Relaxed crystal structures

Ru5Al8 (I4/mmm), relaxed in r2SCAN:
{"group": "I4/mmm", "cell": {"a": 3.086, "c": 37.037}, "sites": [["Ru", "2a", 0, 0, 0], ["Ru", "4e", 0, 0, 0.387], ["Ru", "4e", 0, 0, 0.3055], ["Al", "4e", 0, 0, 0.4634], ["Al", "4e", 0, 0, 0.0795], ["Al", "4e", 0, 0, 0.154], ["Al", "4e", 0, 0, 0.2285]]}

Ir5Al8 (Pm-3m), relaxed in r2SCAN:
{"group": "Pm-3m", "cell": {"a": 5.884}, "sites": [["Ir", "1a", 0, 0, 0], ["Ir", "1b", 0.5, 0.5, 0.5], ["Ir", "3d", 0.5, 0, 0], ["Al", "8g", 0.2552, 0.2552, 0.2552]]}

W5Al8 (I4/m), relaxed in r2SCAN:
{"group": "I4/m", "cell": {"a": 10.821, "c": 3.405}, "sites": [["W", "2a", 0, 0, 0], ["W", "8h", 0.1594, 0.2424, 0], ["Al", "8h", 0.6827, 0.5401, 0], ["Al", "8h", 0.3744, 0.0677, 0]]}

Re5Al8 (I4/m), relaxed in r2SCAN:
{"group": "I4/m", "cell": {"a": 10.888, "c": 3.147}, "sites": [["Re", "2a", 0, 0, 0], ["Re", "8h", 0.1503, 0.2462, 0], ["Al", "8h", 0.6786, 0.5431, 0], ["Al", "8h", 0.3735, 0.0659, 0]]}

Re5Al8 (I4/mmm), relaxed in r2SCAN:
{"group": "I4/mmm", "cell": {"a": 3.169, "c": 36.842}, "sites": [["Re", "2a", 0, 0, 0], ["Re", "4e", 0, 0, 0.3851], ["Re", "4e", 0, 0, 0.3072], ["Al", "4e", 0, 0, 0.4631], ["Al", "4e", 0, 0, 0.0785], ["Al", "4e", 0, 0, 0.1538], ["Al", "4e", 0, 0, 0.2292]]}

Mn5Al8 (I4/m), relaxed in r2SCAN:
{"group": "I4/m", "cell": {"a": 9.895, "c": 3.729}, "sites": [["Mn", "2a", 0, 0, 0], ["Mn", "8h", 0.1462, 0.2303, 0], ["Al", "8h", 0.6853, 0.5471, 0], ["Al", "8h", 0.3785, 0.0853, 0]]}

Mn5Al8 (I4/m), no spin, relaxed in r2SCAN:
{"group": "I4/m", "cell": {"a": 9.152, "c": 4.001}, "sites": [["Mn", "2a", 0, 0, 0], ["Mn", "8h", 0.1216, 0.2222, 0], ["Al", "8h", 0.6864, 0.5773, 0], ["Al", "8h", 0.3759, 0.1062, 0]]}

Re5Al8 (I4/m), relaxed in r2SCAN:
{"group": "I4/m", "cell": {"a": 9.648, "c": 4.14}, "sites": [["Re", "2a", 0, 0, 0], ["Re", "8h", 0.1284, 0.2299, 0], ["Al", "8h", 0.6889, 0.5664, 0], ["Al", "8h", 0.3765, 0.1025, 0]]}

Fe5Al8 (I4/m), relaxed in r2SCAN:
{"group": "I4/m", "cell": {"a": 9.411, "c": 3.895}, "sites": [["Fe", "2a", 0, 0, 0], ["Fe", "8h", 0.1288, 0.2305, 0], ["Al", "8h", 0.685, 0.5683, 0], ["Al", "8h", 0.3757, 0.0993, 0]]}

Zn5Al8 (I4/m), relaxed in r2SCAN:
{"group": "I4/m", "cell": {"a": 10.066, "c": 3.983}, "sites": [["Zn", "2a", 0, 0, 0], ["Zn", "8h", 0.1522, 0.2311, 0], ["Al", "8h", 0.6911, 0.5422, 0], ["Al", "8h", 0.3838, 0.0786, 0]]}

Fe5Al8 (R-3m), relaxed in r2SCAN:
{"group": "R-3m", "cell": {"a": 4.139, "c": 33.82}, "sites": [["Fe", "3a", 0, 0, 0], ["Fe", "6c", 0, 0, 0.0733], ["Fe", "6c", 0, 0, 0.4646], ["Al", "6c", 0, 0, 0.1481], ["Al", "6c", 0, 0, 0.2299], ["Al", "6c", 0, 0, 0.3093], ["Al", "6c", 0, 0, 0.3912]]}

Cr5Al8 (I4/m), relaxed in r2SCAN:
{"group": "I4/m", "cell": {"a": 9.978, "c": 3.873}, "sites": [["Cr", "2a", 0, 0, 0], ["Cr", "8h", 0.1548, 0.2295, 0], ["Al", "8h", 0.6885, 0.54, 0], ["Al", "8h", 0.3806, 0.08, 0]]}

Mn5Al8 (C2/m), relaxed in r2SCAN:
{"group": "C2/m", "cell": {"a": 15.487, "b": 3.868, "c": 12.241, "beta": 93.51}, "sites": [["Mn", "4i", 0.7689, 0, 0.077], ["Mn", "4i", 0.5385, 0, 0.1531], ["Mn", "4i", 0.3089, 0, 0.2312], ["Mn", "4i", 0.8459, 0, 0.3883], ["Mn", "4i", 0.6158, 0, 0.4522], ["Al", "2a", 0, 0, 0], ["Al", "4i", 0.0773, 0, 0.3057], ["Al", "4i", 0.3789, 0, 0.041], ["Al", "4i", 0.16, 0, 0.113], ["Al", "4i", 0.9173, 0, 0.1957], ["Al", "4i", 0.6998, 0, 0.2668], ["Al", "4i", 0.4551, 0, 0.3512], ["Al", "4i", 0.2354, 0, 0.4238], ["Al", "2c", 0, 0, 0.5]]}

Mn5Al8 (C2/m), relaxed in r2SCAN:
{"group": "C2/m", "cell": {"a": 16.198, "b": 3.725, "c": 6.038, "beta": 95.67}, "sites": [["Mn", "2a", 0, 0, 0], ["Mn", "4i", 0.9221, 0, 0.3794], ["Mn", "4i", 0.8448, 0, 0.7728], ["Al", "4i", 0.7698, 0, 0.1546], ["Al", "4i", 0.6901, 0, 0.5367], ["Al", "4i", 0.6093, 0, 0.928], ["Al", "4i", 0.5389, 0, 0.3112]]}
